Relaxed structures: CaZnAl

Films of CaZnAl with (100) faces were cut to different thicknesses. Each has the bulk's composition, and bare surfaces. Indices refer to the conventional cell of the ordered crystal (Imm2). The in-plane lattice was held at the bulk's, and all atoms relaxed.

CaZnAl (Imm2), relaxed in PBEsol:
{"group": "Imm2", "cell": {"a": 4.51, "b": 7.198, "c": 7.767}, "sites": [["Al", "4d", 0, 0.3058, 0.2895], ["Ca", "2a", 0, 0, 0.9961], ["Ca", "2b", 0, 0.5, 0.9143], ["Zn", "4d", 0, 0.2028, 0.6192]]}

CaZnAl (Imm2), relaxed in r2SCAN+D4:
{"group": "Imm2", "cell": {"a": 4.518, "b": 7.262, "c": 7.813}, "sites": [["Al", "4d", 0, 0.3069, 0.2889], ["Ca", "2a", 0, 0, 0.9958], ["Ca", "2b", 0, 0.5, 0.9158], ["Zn", "4d", 0, 0.2062, 0.6192]]}

The (100) surface of CaZnAl (Imm2), 4.5 Å film, relaxed in r2SCAN:
12
Lattice="7.2899 0 0 0 7.8415 0 0 0 15.2549" pbc="T T F"
Ca 0 3.079 6.429
Ca 3.645 3.998 6.353
Al 1.348 6.281 6.51
Al 5.942 6.281 6.51
Zn 2.301 0.876 6.684
Zn 4.989 0.876 6.684
Zn 1.344 4.797 8.571
Zn 5.946 4.797 8.571
Al 2.297 2.36 8.745
Al 4.993 2.36 8.745
Ca 3.645 6.999 8.826
Ca 0 0.077 8.902

The (100) surface of CaZnAl (Imm2), 4.5 Å film, relaxed in PBEsol:
12
Lattice="7.1984 0 0 0 7.7665 0 0 0 15.2549" pbc="T T F"
Ca 0 3.04 6.441
Ca 3.599 3.947 6.378
Al 1.348 6.221 6.49
Al 5.851 6.221 6.49
Zn 2.279 0.878 6.685
Zn 4.919 0.878 6.685
Zn 1.32 4.761 8.57
Zn 5.879 4.761 8.57
Al 2.252 2.338 8.765
Al 4.947 2.338 8.765
Ca 3.599 6.923 8.814
Ca 0 0.064 8.877

The (100) surface of CaZnAl (Imm2), 4.5 Å film, relaxed in r2SCAN+D4:
12
Lattice="7.2617 0 0 0 7.8129 0 0 0 15.2549" pbc="T T F"
Ca 3.631 3.976 6.345
Ca 0 3.067 6.419
Al 1.347 6.259 6.506
Al 5.915 6.259 6.506
Zn 2.292 0.876 6.683
Zn 4.969 0.876 6.683
Zn 1.339 4.783 8.572
Zn 5.923 4.783 8.572
Al 2.284 2.352 8.748
Al 4.978 2.352 8.748
Ca 3.631 6.973 8.836
Ca 0 0.069 8.91

The (100) surface of CaZnAl (Imm2), 6.8 Å film, relaxed in r2SCAN:
18
Lattice="7.2899 0 0 0 7.8415 0 0 0 17.5097" pbc="T T F"
Ca 3.645 3.945 6.313
Al 1.327 6.206 6.418
Al 5.963 6.206 6.418
Ca 0 3.266 6.457
Zn 2.29 0.808 6.685
Zn 5 0.808 6.685
Ca 0 0.073 8.755
Al 2.278 2.438 8.755
Al 5.012 2.438 8.755
Zn 1.322 4.938 8.755
Zn 5.968 4.938 8.755
Ca 3.645 6.866 8.755
Zn 2.29 0.808 10.824
Zn 5 0.808 10.824
Ca 0 3.266 11.052
Al 1.327 6.206 11.092
Al 5.963 6.206 11.092
Ca 3.645 3.945 11.197

The (100) surface of CaZnAl (Imm2), 6.8 Å film, relaxed in PBEsol:
18
Lattice="7.1984 0 0 0 7.7665 0 0 0 17.5097" pbc="T T F"
Ca 3.599 3.883 6.332
Al 1.331 6.145 6.423
Al 5.867 6.145 6.423
Ca 0 3.21 6.466
Zn 2.264 0.817 6.683
Zn 4.935 0.817 6.683
Ca 0 0.081 8.755
Al 2.228 2.426 8.755
Al 4.971 2.426 8.755
Zn 1.305 4.889 8.755
Zn 5.893 4.889 8.755
Ca 3.599 6.81 8.755
Zn 2.264 0.817 10.827
Zn 4.935 0.817 10.827
Ca 0 3.21 11.044
Al 1.331 6.145 11.087
Al 5.867 6.145 11.087
Ca 3.599 3.883 11.178

The (100) surface of CaZnAl (Imm2), 9.0 Å film, relaxed in r2SCAN:
24
Lattice="7.2899 0 0 0 7.8415 0 0 0 19.7646" pbc="T T F"
Ca 3.645 3.882 6.311
Zn 2.33 0.821 6.54
Zn 4.96 0.821 6.54
Ca 0 3.241 6.48
Al 1.332 6.209 6.458
Al 5.958 6.209 6.458
Ca 0 0.075 8.741
Al 2.275 2.338 8.713
Al 5.015 2.338 8.713
Zn 1.388 4.891 8.726
Zn 5.901 4.891 8.726
Ca 3.645 7.063 8.778
Zn 2.257 0.97 11.038
Zn 5.033 0.97 11.038
Ca 0 3.143 10.987
Ca 3.645 3.996 11.023
Al 1.37 6.259 11.052
Al 5.92 6.259 11.052
Zn 1.315 4.742 13.225
Zn 5.975 4.742 13.225
Al 2.313 2.288 13.307
Al 4.977 2.288 13.307
Ca 3.645 7.162 13.285
Ca 0 7.803 13.454

The (100) surface of CaZnAl (Imm2), 9.0 Å film, relaxed in PBEsol:
24
Lattice="7.1984 0 0 0 7.7665 0 0 0 19.7646" pbc="T T F"
Ca 3.599 3.841 6.338
Ca 0 3.185 6.487
Al 1.329 6.146 6.467
Al 5.87 6.146 6.467
Zn 2.298 0.829 6.551
Zn 4.9 0.829 6.551
Ca 0 0.078 8.744
Al 2.234 2.325 8.726
Al 4.964 2.325 8.726
Zn 1.359 4.841 8.736
Zn 5.84 4.841 8.736
Ca 3.599 6.985 8.772
Zn 2.241 0.958 11.029
Zn 4.958 0.958 11.029
Ca 0 3.102 10.993
Ca 3.599 3.962 11.021
Al 1.365 6.208 11.039
Al 5.834 6.208 11.039
Zn 1.301 4.712 13.214
Zn 5.897 4.712 13.214
Al 2.27 2.262 13.297
Al 4.928 2.262 13.297
Ca 3.599 7.068 13.278
Ca 0 7.724 13.426
